Relaxed crystal structures

NdMoBO6 (P21/c), relaxed in r2SCAN:
{"group": "P2_1/c", "cell": {"a": 10.204, "b": 4.137, "c": 11.905, "beta": 116.6}, "sites": [["Nd", "4e", 0.1958, 0.2073, 0.0292], ["Mo", "4e", 0.3541, 0.6981, 0.8167], ["B", "4e", 0.0024, 0.6654, 0.8088], ["O", "4e", 0.0016, 0.7274, 0.4137], ["O", "4e", 0.0321, 0.1609, 0.3012], ["O", "4e", 0.2627, 0.7162, 0.4108], ["O", "4e", 0.2572, 0.7128, 0.1488], ["O", "4e", 0.3369, 0.2231, 0.2999], ["O", "4e", 0.4572, 0.2263, 0.1076]]}

KPrMo2O8 (C2/c), relaxed in r2SCAN:
{"group": "C2/c", "cell": {"a": 10.859, "b": 10.43, "c": 8.133, "beta": 131.9}, "sites": [["K", "4e", 0, 0.1884, 0.25], ["Pr", "4e", 0, 0.7728, 0.25], ["Mo", "8f", 0.19, 0.495, 0.2402], ["O", "8f", 0.0277, 0.3964, 0.9737], ["O", "8f", 0.1316, 0.0632, 0.7017], ["O", "8f", 0.1877, 0.4098, 0.421], ["O", "8f", 0.2396, 0.1537, 0.1305]]}

KPrMo2O8 (I-4), relaxed in r2SCAN:
{"group": "I-4", "cell": {"a": 5.412, "c": 11.922}, "sites": [["K", "2b", 0, 0, 0.5], ["Pr", "2d", 0, 0.5, 0.75], ["Mo", "2a", 0, 0, 0], ["Mo", "2c", 0, 0.5, 0.25], ["O", "8g", 0.2368, 0.1244, 0.0862], ["O", "8g", 0.7658, 0.3457, 0.1732]]}

NaPrMo2O8 (I-4), relaxed in r2SCAN:
{"group": "I-4", "cell": {"a": 5.31, "c": 11.553}, "sites": [["Na", "2b", 0, 0, 0.5], ["Pr", "2d", 0, 0.5, 0.75], ["Mo", "2a", 0, 0, 0], ["Mo", "2c", 0, 0.5, 0.25], ["O", "8g", 0.2368, 0.1429, 0.0862], ["O", "8g", 0.7596, 0.3507, 0.1681]]}
